Relaxed structures: P6/mmm ScB2(10-11) on Fm-3m CaO(100)

5 cells of ScB2(10-11) on 6 of CaO(100), with [2-1-1-3] along [001]; the film is strained by +2.0% and −3.6% in the plane and +0.2% along its normal. The learned potential PET-MAD placed the film on the substrate, for up to three pairs of terminations. DFT then relaxed up to 6 Å on each side of the interface, with the rest of the substrate held and the rest of the film rigid, and the same atoms of each slab alone.

The interface (60 B, 48 Ca, 48 O and 30 Sc atoms), relaxed in r2SCAN+rVV10:
186
Lattice="3.3892 3.3892 0 -10.1675 10.1675 0 0 0 44.8" pbc="T T F"
O -0.001 3.386 7.137
Ca -1.694 5.081 7.106
Ca 1.695 5.081 7.106
O -3.39 6.775 7.137
O -0.001 6.775 7.137
Ca -5.083 8.47 7.106
Ca -1.694 8.47 7.106
O -6.779 10.165 7.137
O -3.39 10.165 7.137
Ca -8.472 11.859 7.106
Ca -5.083 11.859 7.106
O -6.779 13.554 7.137
Ca 0.001 -0.001 9.472
O 1.694 1.694 9.482
Ca -3.388 3.388 9.472
Ca 0.001 3.388 9.472
O -1.695 5.084 9.482
O 1.694 5.084 9.482
Ca -6.778 6.777 9.472
Ca -3.389 6.777 9.472
O -5.085 8.473 9.482
O -1.695 8.473 9.482
Ca -6.778 10.166 9.472
O -5.085 11.862 9.482
O 0 0 11.864
Ca -1.695 1.695 11.864
Ca 1.695 1.695 11.864
O -3.389 3.389 11.864
O 0 3.389 11.864
Ca -5.084 5.084 11.864
Ca -1.695 5.084 11.864
O -6.778 6.778 11.864
O -3.389 6.778 11.864
Ca -8.473 8.473 11.864
Ca -5.084 8.473 11.864
O -6.778 10.167 11.864
Ca 0 0 14.26
O -1.695 1.695 14.26
O 1.695 1.695 14.26
Ca -3.389 3.389 14.26
Ca 0 3.389 14.26
O -5.084 5.084 14.26
O -1.695 5.084 14.26
Ca -6.778 6.778 14.26
Ca -3.389 6.778 14.26
O -8.473 8.473 14.26
O -5.084 8.473 14.26
Ca -6.778 10.167 14.26
O 0 0 16.657
Ca -1.695 1.695 16.657
Ca 1.695 1.695 16.657
O -3.389 3.389 16.657
O 0 3.389 16.657
Ca -5.084 5.084 16.657
Ca -1.695 5.084 16.657
O -6.778 6.778 16.657
O -3.389 6.778 16.657
Ca -8.473 8.473 16.657
Ca -5.084 8.473 16.657
O -6.778 10.167 16.657
Ca 0 0 19.053
O -1.695 1.695 19.053
O 1.695 1.695 19.053
Ca -3.389 3.389 19.053
Ca 0 3.389 19.053
O -5.084 5.084 19.053
O -1.695 5.084 19.053
Ca -6.778 6.778 19.053
Ca -3.389 6.778 19.053
O -8.473 8.473 19.053
O -5.084 8.473 19.053
Ca -6.778 10.167 19.053
Ca 1.695 1.717 21.431
O 0.014 3.344 21.415
O -3.418 3.423 21.419
Ca -1.707 5.1 21.412
Ca 1.692 5.062 21.422
Ca -8.476 8.5 21.416
Ca -1.699 8.467 21.432
O -6.793 10.213 21.449
O 0.005 0.021 21.467
O -3.397 6.777 21.489
Ca -5.082 8.433 21.467
O -3.382 10.114 21.476
O -1.676 5.083 23.633
O -8.457 8.544 23.644
O 1.621 5.044 23.692
O -5.152 8.398 23.738
Ca -3.306 3.339 23.77
Ca -0.091 3.401 23.785
Ca -6.733 10.194 23.775
Ca -3.541 10.208 23.87
Ca 0.021 0.056 23.979
Ca -3.355 6.717 24.065
O 1.701 1.816 24.242
O -4.938 4.943 24.421
Sc 1.5 2.129 26.428
Sc -1.263 7.775 26.523
B -0.871 2.744 26.605
B -2.237 5.47 26.642
B -3.68 8.154 26.733
B -9.737 10.136 26.702
B -4.978 10.836 26.679
Sc 0.198 4.958 26.762
Sc -5.914 7.025 26.879
Sc -7.334 9.647 26.877
B -0.75 1.093 27.12
B -2.095 3.84 27.115
B -3.45 6.547 27.128
B -4.827 9.248 27.216
B -6.187 11.922 27.189
B -3.159 3.311 28.578
B 1.58 3.949 28.567
B -4.518 5.993 28.603
B -7.257 11.418 28.609
B -5.898 8.709 28.657
Sc -0.677 2.838 28.969
Sc -2.012 5.57 28.985
Sc -3.368 8.263 29.024
Sc -9.493 10.302 29.008
Sc -4.756 10.967 29.028
B 1.777 2.376 29.309
B -4.304 4.413 29.302
B 0.426 5.088 29.281
B -5.675 7.113 29.334
B -7.055 9.825 29.339
B 0.772 1.876 30.758
B -0.585 4.58 30.756
B -1.931 7.294 30.761
B -8.046 9.327 30.781
B -3.291 10.003 30.777
Sc -2.855 3.441 31.092
Sc 1.883 4.124 31.097
Sc -4.207 6.153 31.107
Sc -5.57 8.867 31.12
Sc -6.934 11.58 31.112
B -0.397 2.979 31.481
B -1.753 5.691 31.481
B -3.108 8.402 31.481
B -9.209 10.436 31.481
B -4.464 11.113 31.481
B -1.408 2.473 32.922
B -2.764 5.184 32.922
B -4.119 7.896 32.922
B -5.475 10.607 32.922
B -6.831 13.318 32.922
Sc 1.064 2.017 33.274
Sc -0.292 4.729 33.274
Sc -6.393 6.762 33.274
Sc -1.648 7.44 33.274
Sc -7.748 9.473 33.274
B -2.58 3.582 33.627
B 2.165 4.26 33.627
B -3.936 6.293 33.627
B -5.291 9.004 33.627
B -6.647 11.716 33.627
B 1.173 3.763 35.086
B -4.928 5.796 35.086
B -0.183 6.474 35.086
B -6.283 8.508 35.086
B -7.639 11.219 35.086
Sc -1.11 2.624 35.378
Sc -2.465 5.336 35.378
Sc -3.821 8.047 35.378
Sc -9.921 10.081 35.378
Sc -5.177 10.758 35.378
B 1.376 2.17 35.792
B 0.02 4.881 35.792
B -6.08 6.915 35.792
B -1.336 7.592 35.792
B -7.436 9.626 35.792
B 0.312 1.639 37.267
B -1.044 4.35 37.267
B -2.399 7.061 37.267
B -8.5 9.095 37.267
B -3.755 9.773 37.267
Sc 1.439 3.898 37.633
Sc -4.662 5.931 37.633
Sc 0.083 6.609 37.633
Sc -6.017 8.642 37.633
Sc -7.373 11.354 37.633
B -0.886 2.733 37.73
B -2.242 5.445 37.73
B -3.597 8.156 37.73
B -9.698 10.19 37.73
B -4.953 10.867 37.73

The strained slab of P6/mmm ScB2(10-11) alone (60 B and 30 Sc atoms), relaxed in r2SCAN+rVV10:
90
Lattice="3.3892 3.3892 0 -10.1675 10.1675 0 0 0 25.6" pbc="T T F"
B -0.888 2.741 7.272
B -2.244 5.452 7.272
B -3.6 8.164 7.272
B -9.7 10.197 7.272
B -4.955 10.875 7.272
Sc 1.534 2.257 7.356
Sc 0.178 4.968 7.356
Sc -5.922 7.002 7.356
Sc -1.178 7.679 7.356
Sc -7.278 9.713 7.356
B -0.729 1.125 7.755
B -2.085 3.836 7.755
B -3.44 6.547 7.755
B -4.796 9.259 7.755
B -6.151 11.969 7.755
B -3.165 3.296 9.202
B 1.58 3.974 9.202
B -4.521 6.008 9.202
B -5.877 8.719 9.202
B -7.232 11.43 9.202
Sc -0.664 2.853 9.604
Sc -2.02 5.564 9.604
Sc -3.376 8.275 9.604
Sc -9.476 10.309 9.604
Sc -4.731 10.987 9.604
B 1.785 2.383 9.911
B -4.315 4.417 9.91
B 0.43 5.094 9.911
B -5.671 7.128 9.911
B -7.026 9.839 9.91
B 0.783 1.881 11.368
B -0.573 4.593 11.368
B -1.929 7.304 11.368
B -8.029 9.338 11.368
B -3.284 10.015 11.368
Sc -2.85 3.454 11.704
Sc 1.895 4.132 11.704
Sc -4.206 6.166 11.704
Sc -5.561 8.877 11.704
Sc -6.917 11.588 11.704
B -0.387 2.99 12.081
B -1.743 5.701 12.081
B -3.098 8.413 12.081
B -9.199 10.446 12.081
B -4.454 11.124 12.081
B -1.398 2.483 13.522
B -2.754 5.195 13.522
B -4.109 7.906 13.522
B -5.465 10.617 13.522
B -6.821 13.329 13.522
Sc 1.074 2.028 13.874
Sc -0.282 4.739 13.874
Sc -6.383 6.773 13.874
Sc -1.638 7.45 13.874
Sc -7.738 9.484 13.874
B -2.57 3.592 14.227
B 2.175 4.27 14.227
B -3.925 6.304 14.227
B -5.281 9.015 14.227
B -6.637 11.726 14.227
B 1.183 3.773 15.686
B -4.918 5.807 15.686
B -0.173 6.485 15.686
B -6.273 8.518 15.686
B -7.629 11.23 15.686
Sc -1.099 2.635 15.978
Sc -2.455 5.346 15.978
Sc -3.811 8.058 15.978
Sc -9.911 10.091 15.978
Sc -5.167 10.769 15.978
B 1.386 2.18 16.392
B 0.03 4.892 16.392
B -6.07 6.925 16.392
B -1.326 7.603 16.392
B -7.426 9.636 16.392
B 0.322 1.649 17.868
B -1.034 4.361 17.868
B -2.389 7.072 17.868
B -8.49 9.105 17.868
B -3.745 9.783 17.868
Sc 1.449 3.908 18.233
Sc -4.652 5.942 18.233
Sc 0.093 6.62 18.233
Sc -6.007 8.653 18.233
Sc -7.363 11.364 18.233
B -0.876 2.744 18.331
B -2.232 5.455 18.331
B -3.587 8.167 18.331
B -9.688 10.2 18.331
B -4.943 10.878 18.331
